Relaxed point defects in CuCd2GaTe4 (I-42m)

Each is one defect in a periodic cell, named by the atoms that it adds and removes. Nearby atoms may have rearranged, and its site needn't be the most stable one. Unless it was free, the lattice is the bulk crystal's, which may come from another functional.

One Cu vacancy (Cd16Cu7Ga8Te32), relaxed in r2SCAN+rVV10:
63
Lattice="-12.4348 0 0 0 -12.4348 0 18.6523 18.6523 12.6562" pbc="T T T"
Ga -9.324 -9.324 0.043
Cu -6.217 -6.217 0
Cu 0 -6.217 0
Ga -3.111 -3.111 0.043
Cu -6.217 0 0
Te -1.502 -1.502 1.322
Te 1.502 1.502 1.322
Te -7.731 -7.731 1.437
Te -1.535 -7.749 1.424
Te -4.704 -4.704 1.437
Te 1.535 -4.686 1.424
Te -7.749 -1.535 1.424
Te -4.686 1.535 1.424
Cd -0.061 -3.073 3.108
Cd -3.073 -0.061 3.108
Cd 3.073 0.061 3.108
Cd 0.061 3.073 3.108
Cd -3.102 -6.223 3.171
Cd 3.102 -6.212 3.171
Cd -6.223 -3.102 3.171
Cd -6.212 3.102 3.171
Te -1.577 -4.628 4.904
Te 4.64 -4.64 4.919
Te -4.628 -1.577 4.904
Te 1.579 -1.579 4.863
Te -1.579 1.579 4.863
Te 4.628 1.577 4.904
Te -4.64 4.64 4.919
Te 1.577 4.628 4.904
Cu 3.095 -3.095 6.315
Ga 0 0 6.293
Ga 6.217 0 6.328
Cu -3.095 3.095 6.315
Cu 3.122 3.122 6.341
Ga 0 6.217 6.328
Cu 9.313 9.313 6.341
Ga 6.217 6.217 6.363
Te 1.577 1.577 7.738
Te 10.858 10.858 7.738
Te 7.794 1.589 7.752
Te 4.638 4.638 7.793
Te 10.846 4.641 7.752
Te 1.589 7.794 7.752
Te 7.796 7.796 7.793
Te 4.641 10.846 7.752
Cd 6.278 3.144 9.548
Cd 12.441 3.115 9.485
Cd 9.291 6.157 9.548
Cd 3.144 6.278 9.548
Cd 6.157 9.291 9.548
Cd 12.429 9.319 9.485
Cd 3.115 12.441 9.485
Cd 9.319 12.429 9.485
Te 13.966 4.683 11.232
Te 10.904 7.752 11.232
Te 7.752 10.904 11.232
Te 13.948 10.921 11.219
Te 10.921 13.948 11.219
Te 4.683 13.966 11.232
Te 7.719 4.716 11.334
Te 4.716 7.719 11.334
Ga 15.542 9.328 12.613
Ga 9.328 15.542 12.613
